Relaxed structures: Fm-3m Pt(111) on I4/mcm FeSn2(110)

8 cells of Pt(111) on 1 of FeSn2(110), with [10-1] along [001]; the film is strained by −3.8% and −4.8% in the plane and +5.8% along its normal. The learned potential PET-MAD placed the film on the substrate, for up to three pairs of terminations. DFT then relaxed up to 6 Å on each side of the interface, with the rest of the substrate held and the rest of the film rigid, and the same atoms of each slab alone.

The interface (Fe12Pt48Sn24), relaxed in r2SCAN+rVV10:
84
Lattice="5.2975 0 0 0 9.2697 0 0 0 40.32" pbc="T T F"
Sn 2.649 0.824 6.885
Sn 2.649 3.811 6.885
Sn 0 5.458 6.885
Sn 0 8.446 6.885
Sn 0 2.317 8.379
Sn 2.649 6.952 8.379
Fe 1.324 0 9.202
Fe 3.973 0 9.202
Fe 1.324 4.635 9.202
Fe 3.973 4.635 9.202
Sn 2.649 2.317 10.026
Sn 0 6.952 10.026
Sn 0 0.824 11.52
Sn 0 3.811 11.52
Sn 2.649 5.458 11.52
Sn 2.649 8.446 11.52
Sn 2.649 2.317 13.014
Sn 0 6.952 13.014
Fe 1.324 0 13.837
Fe 3.973 0 13.837
Fe 1.324 4.635 13.837
Fe 3.973 4.635 13.837
Sn 0 2.319 14.673
Sn 2.649 6.954 14.673
Sn 2.648 0.825 16.134
Sn 2.648 3.815 16.133
Sn 0 5.46 16.134
Sn -0.001 8.45 16.133
Sn 5.296 2.327 17.681
Sn 2.648 6.962 17.681
Fe 1.31 0.008 18.528
Fe 3.985 0.008 18.527
Fe 1.336 4.643 18.527
Fe 3.959 4.643 18.528
Sn 2.647 2.321 19.142
Sn 5.296 6.956 19.142
Pt 5.295 0.027 20.91
Pt 5.295 4.621 20.896
Pt 2.646 4.662 20.91
Pt 2.646 9.256 20.896
Pt 1.298 2.324 21.377
Pt 3.994 2.324 21.378
Pt 1.345 6.958 21.378
Pt 3.947 6.959 21.377
Pt 1.321 0.266 23.494
Pt 3.971 0.266 23.494
Pt 1.322 4.901 23.494
Pt 3.97 4.901 23.494
Pt 2.646 2.589 23.772
Pt 5.295 2.596 23.772
Pt 2.646 7.231 23.772
Pt 5.295 7.224 23.772
Pt 2.646 0.292 26.015
Pt 5.295 0.293 26.02
Pt 2.646 4.928 26.02
Pt 5.295 4.926 26.015
Pt 1.323 2.613 26.13
Pt 3.97 2.613 26.13
Pt 1.321 7.247 26.13
Pt 3.971 7.247 26.13
Pt 1.322 0.357 28.498
Pt 3.971 0.357 28.498
Pt 2.646 2.675 28.498
Pt 5.295 2.675 28.498
Pt 1.322 4.992 28.498
Pt 3.971 4.992 28.498
Pt 2.646 7.31 28.498
Pt 5.295 7.31 28.498
Pt 2.646 1.118 30.89
Pt 5.295 1.118 30.89
Pt 1.321 3.436 30.89
Pt 3.97 3.436 30.89
Pt 2.646 5.753 30.89
Pt 5.295 5.753 30.89
Pt 1.321 8.07 30.89
Pt 3.97 8.07 30.89
Pt 1.32 1.885 33.335
Pt 3.969 1.885 33.335
Pt 2.644 4.203 33.335
Pt 5.293 4.203 33.335
Pt 1.32 6.52 33.335
Pt 3.969 6.52 33.335
Pt 2.644 8.838 33.335
Pt 5.293 8.838 33.335

The strained slab of Fm-3m Pt(111) alone (Pt48), relaxed in r2SCAN+rVV10:
48
Lattice="5.2975 0 0 0 9.2697 0 0 0 25.6" pbc="T T F"
Pt 1.316 2.291 6.811
Pt 3.965 2.291 6.811
Pt 2.64 4.609 6.811
Pt 5.289 4.609 6.811
Pt 1.316 6.926 6.809
Pt 3.965 6.926 6.81
Pt 2.641 9.243 6.811
Pt 5.289 9.243 6.81
Pt 1.322 0.286 9.223
Pt 3.971 0.286 9.223
Pt 2.646 2.604 9.223
Pt 5.295 2.604 9.223
Pt 1.322 4.921 9.223
Pt 3.971 4.921 9.223
Pt 2.646 7.239 9.223
Pt 5.295 7.239 9.222
Pt 0.001 0.378 11.617
Pt 2.65 0.378 11.617
Pt 1.325 2.696 11.617
Pt 3.974 2.696 11.617
Pt 0.001 5.013 11.617
Pt 2.65 5.013 11.617
Pt 1.325 7.331 11.617
Pt 3.974 7.331 11.617
Pt 1.328 0.502 14.025
Pt 3.976 0.502 14.025
Pt 0.003 2.82 14.025
Pt 2.652 2.82 14.025
Pt 1.328 5.137 14.025
Pt 3.976 5.137 14.025
Pt 0.003 7.455 14.025
Pt 2.652 7.455 14.025
Pt 0.003 1.263 16.416
Pt 2.651 1.263 16.416
Pt 1.327 3.58 16.416
Pt 3.976 3.58 16.416
Pt 0.003 5.898 16.416
Pt 2.651 5.898 16.416
Pt 1.327 8.215 16.416
Pt 3.976 8.215 16.416
Pt 1.325 2.03 18.862
Pt 3.974 2.03 18.862
Pt 0.001 4.348 18.862
Pt 2.65 4.348 18.862
Pt 1.325 6.665 18.862
Pt 3.974 6.665 18.862
Pt 0.001 8.982 18.862
Pt 2.65 8.982 18.862

The interface (Fe12Pt48Sn24), relaxed in r2SCAN+rVV10:
84
Lattice="5.2975 0 0 0 9.2697 0 0 0 40.32" pbc="T T F"
Sn 2.649 2.317 6.826
Sn 0 6.952 6.826
Fe 1.324 0 7.65
Fe 3.973 0 7.65
Fe 1.324 4.635 7.65
Fe 3.973 4.635 7.65
Sn 0 2.317 8.473
Sn 2.649 6.952 8.473
Sn 2.649 0.824 9.967
Sn 2.649 3.811 9.967
Sn 0 5.458 9.967
Sn 0 8.446 9.967
Sn 0 2.317 11.461
Sn 2.649 6.952 11.461
Fe 1.324 0 12.285
Fe 3.973 0 12.285
Fe 1.324 4.635 12.285
Fe 3.973 4.635 12.285
Sn 2.649 2.317 13.108
Sn 0 6.952 13.108
Sn 0.001 0.84 14.608
Sn 0.001 3.804 14.606
Sn 2.65 5.475 14.607
Sn 2.65 8.439 14.606
Sn 2.65 2.324 16.05
Sn 0.001 6.959 16.051
Fe 1.329 0.008 16.886
Fe 3.972 0.008 16.886
Fe 1.328 4.643 16.886
Fe 3.973 4.643 16.886
Sn 0.002 2.346 17.962
Sn 2.65 6.982 17.966
Sn 2.65 0.809 19.103
Sn 2.65 3.889 19.107
Sn 0.002 5.442 19.101
Sn 0.002 8.526 19.105
Pt 0.003 2.343 21.078
Pt 2.652 6.978 21.08
Pt 1.327 0.025 21.324
Pt 3.975 0.025 21.323
Pt 2.652 2.343 21.297
Pt 1.327 4.66 21.323
Pt 3.976 4.66 21.323
Pt 0.003 6.978 21.293
Pt 1.313 2.352 23.698
Pt 3.98 2.352 23.7
Pt 1.331 6.987 23.698
Pt 3.962 6.987 23.696
Pt 2.647 0.036 23.764
Pt 5.296 0.033 23.767
Pt 2.647 4.668 23.767
Pt 5.296 4.671 23.763
Pt 2.644 2.333 26.137
Pt 5.293 2.332 26.134
Pt 2.644 6.967 26.134
Pt 5.293 6.968 26.135
Pt 1.321 0.015 26.162
Pt 3.969 0.015 26.162
Pt 1.32 4.65 26.162
Pt 3.969 4.65 26.162
Pt 2.643 0.073 28.57
Pt 5.292 0.073 28.57
Pt 1.319 2.391 28.57
Pt 3.967 2.391 28.57
Pt 2.643 4.708 28.57
Pt 5.292 4.708 28.57
Pt 1.319 7.026 28.57
Pt 3.967 7.026 28.57
Pt 1.318 0.834 30.961
Pt 3.967 0.834 30.961
Pt 2.643 3.152 30.961
Pt 5.291 3.152 30.961
Pt 1.318 5.469 30.961
Pt 3.967 5.469 30.961
Pt 2.643 7.787 30.961
Pt 5.291 7.787 30.961
Pt 2.641 1.601 33.407
Pt 5.29 1.601 33.407
Pt 1.317 3.919 33.407
Pt 3.965 3.919 33.407
Pt 2.641 6.236 33.407
Pt 5.29 6.236 33.407
Pt 1.317 8.554 33.407
Pt 3.965 8.554 33.407

The interface (Fe12Pt48Sn24), relaxed in r2SCAN+rVV10:
84
Lattice="5.2975 0 0 0 9.2697 0 0 0 43.2" pbc="T T F"
Sn 2.649 0.824 7.602
Sn 2.649 3.811 7.602
Sn 0 2.317 9.096
Sn 2.649 6.952 9.096
Fe 1.324 0 9.919
Fe 3.973 0 9.919
Fe 1.324 4.635 9.919
Fe 3.973 4.635 9.919
Sn 2.649 2.317 10.743
Sn 0 6.952 10.743
Sn 0 0.824 12.237
Sn 0 3.811 12.237
Sn 2.649 5.458 12.237
Sn 2.649 8.446 12.237
Sn 2.649 2.317 13.731
Sn 0 6.952 13.731
Fe 1.324 0 14.554
Fe 3.973 0 14.554
Fe 1.324 4.635 14.554
Fe 3.973 4.635 14.554
Sn 0 2.317 15.378
Sn 2.649 6.952 15.378
Sn 2.648 0.836 16.858
Sn 2.648 3.806 16.856
Sn -0.001 5.498 16.866
Sn -0.001 8.414 16.869
Sn 5.297 2.327 18.306
Sn 2.647 6.96 18.722
Fe 1.323 0.059 19.082
Fe 3.973 0.058 19.082
Fe 1.325 4.593 19.075
Fe 3.971 4.594 19.075
Sn 2.647 2.333 20.319
Sn 5.295 6.975 20.324
Sn 0 0.648 21.261
Sn 0 4.043 21.253
Pt 5.292 7.012 23.006
Pt 2.643 2.371 23.078
Pt 2.643 7.004 23.203
Pt 5.292 2.367 23.323
Pt 3.937 4.727 23.346
Pt 1.351 0.014 23.372
Pt 3.935 0.015 23.366
Pt 1.349 4.727 23.352
Pt 1.328 2.818 25.701
Pt 3.96 2.818 25.701
Pt 1.313 7.445 25.66
Pt 3.976 7.445 25.658
Pt 2.644 0.501 25.76
Pt 5.292 0.504 25.779
Pt 2.644 5.148 25.751
Pt 5.293 5.131 25.767
Pt 2.644 2.903 28.125
Pt 5.292 2.897 28.141
Pt 2.644 7.535 28.122
Pt 5.292 7.534 28.101
Pt 1.32 0.581 28.164
Pt 3.967 0.581 28.163
Pt 1.319 5.219 28.157
Pt 3.969 5.219 28.157
Pt 2.643 0.663 30.558
Pt 5.292 0.663 30.558
Pt 1.319 2.981 30.558
Pt 3.968 2.981 30.558
Pt 2.643 5.298 30.558
Pt 5.292 5.298 30.558
Pt 1.319 7.616 30.558
Pt 3.968 7.616 30.558
Pt 1.319 1.424 32.95
Pt 3.967 1.424 32.95
Pt 2.643 3.742 32.95
Pt 5.292 3.742 32.95
Pt 1.319 6.059 32.95
Pt 3.967 6.059 32.95
Pt 2.643 8.377 32.95
Pt 5.292 8.377 32.95
Pt 2.641 2.191 35.395
Pt 5.29 2.191 35.395
Pt 1.317 4.509 35.395
Pt 3.966 4.509 35.395
Pt 2.641 6.826 35.395
Pt 5.29 6.826 35.395
Pt 1.317 9.144 35.395
Pt 3.966 9.144 35.395
